Relaxed crystal structures

Na2TiO3 (C2/c), relaxed in HSE06:
{"group": "C2/c", "cell": {"a": 9.921, "b": 6.463, "c": 5.523, "beta": 115.51}, "sites": [["Na", "8f", 0.1651, 0.0824, 0.0638], ["Ti", "4e", 0, 0.4164, 0.25], ["O", "4e", 0, 0.1443, 0.25], ["O", "8f", 0.135, 0.4491, 0.0639]]}

Li2CO3 (Cmc21), relaxed in HSE06:
{"group": "Cmc2_1", "cell": {"a": 8.402, "b": 4.909, "c": 5.536}, "sites": [["Li", "8b", 0.1672, 0.6658, 0.136], ["C", "4a", 0, 0.1683, 0.0321], ["O", "8b", 0.1323, 0.3008, 0.0149], ["O", "4a", 0, 0.9129, 0.0594]]}

Li2SiO3 (Cc), relaxed in HSE06:
{"group": "Cc", "cell": {"a": 5.207, "b": 9.398, "c": 4.99, "beta": 104.95}, "sites": [["Li", "4a", 0.99, 0.4121, 0], ["Li", "4a", 1.0103, 0.7385, -0.0042], ["Si", "4a", 0.0203, 0.0842, 0.0242], ["O", "4a", 0.337, 0.0818, 0.1075], ["O", "4a", 0.9082, 0.9456, 0.1805], ["O", "4a", 0.8885, 0.2254, 0.1052]]}

Li2CO3 (P42mc), relaxed in HSE06:
{"group": "P4_2mc", "cell": {"a": 5.261, "c": 4.982}, "sites": [["Li", "4e", 0.2674, 0.5, 0.496], ["C", "2c", 0, 0.5, 0.0061], ["O", "2c", 0, 0.5, 0.2599], ["O", "4e", 0.2128, 0.5, 0.8778]]}

Li2CO3 (Cm), relaxed in HSE06:
{"group": "Cm", "cell": {"a": 4.969, "b": 8.343, "c": 3.134, "beta": 119.38}, "sites": [["Li", "4b", 0.573, 0.1667, 0.217], ["C", "2a", 0.0054, 0, 0.0127], ["O", "2a", 0.2798, 0, 0.0915], ["O", "4b", 0.8605, 0.1332, 0.9651]]}

Li2CO3 (C2/c), relaxed in HSE06:
{"group": "C2/c", "cell": {"a": 8.384, "b": 4.852, "c": 5.904, "beta": 94.4}, "sites": [["Li", "8f", 0.3431, 0.8335, 0.3398], ["C", "4e", 0, 0.8205, 0.25], ["O", "4e", 0, 0.0808, 0.25], ["O", "8f", 0.1282, 0.6842, 0.3114]]}

Li2CO3 (P63/mcm), relaxed in HSE06:
{"group": "P6_3/mcm", "cell": {"a": 4.589, "c": 5.324}, "sites": [["Li", "4d", "1/3", "2/3", 0], ["C", "2a", 0, 0, 0.25], ["O", "6g", 0.2798, 0, 0.25]]}

Li2SiO3 (C2/m), relaxed in HSE06:
{"group": "C2/m", "cell": {"a": 4.714, "b": 8.154, "c": 4.93, "beta": 108.99}, "sites": [["Li", "2b", 0, 0.5, 0], ["Li", "2c", 0, 0, 0.5], ["Li", "4h", 0, 0.6596, 0.5], ["Si", "4g", 0, 0.1675, 0], ["O", "4i", 0.2039, 0, 0.2137], ["O", "8j", 0.2561, 0.3162, 0.2116]]}

MgBe2O3 (Cmc21), relaxed in HSE06:
{"group": "Cmc2_1", "cell": {"a": 8.739, "b": 4.98, "c": 4.483}, "sites": [["Be", "8b", 0.175, 0.3378, 0.005], ["Mg", "4a", 0, 0.1874, 0.4807], ["O", "8b", 0.193, 0.3588, 0.3682], ["O", "4a", 0, 0.2112, 0.9352]]}

MgBe2O3 (Imm2), relaxed in HSE06:
{"group": "Imm2", "cell": {"a": 2.843, "b": 8.585, "c": 4.048}, "sites": [["Mg", "2a", 0, 0, 0], ["Be", "4d", 0, 0.3285, 0.9967], ["O", "2b", 0, 0.5, 0.8201], ["O", "4d", 0, 0.1874, 0.7237]]}

MgBe2O3 (Cc), relaxed in HSE06:
{"group": "Cc", "cell": {"a": 4.915, "b": 8.678, "c": 4.864, "beta": 107.53}, "sites": [["Be", "4a", 0.0122, 0.4178, 0], ["Be", "4a", 0, 0.7432, 0], ["Mg", "4a", 0.0056, 0.0911, 0.0049], ["O", "4a", 0.4198, 0.0807, 0.1369], ["O", "4a", 0.856, 0.895, 0.0934], ["O", "4a", 0.8603, 0.2747, 0.132]]}

CaBe2O3 (Cmc21), relaxed in HSE06:
{"group": "Cmc2_1", "cell": {"a": 8.997, "b": 5.151, "c": 4.688}, "sites": [["Be", "8b", 0.1824, 0.3439, 0.005], ["Ca", "4a", 0, 0.2108, 0.4866], ["O", "8b", 0.2228, 0.3805, 0.3452], ["O", "4a", 0, 0.2707, 0.9834]]}
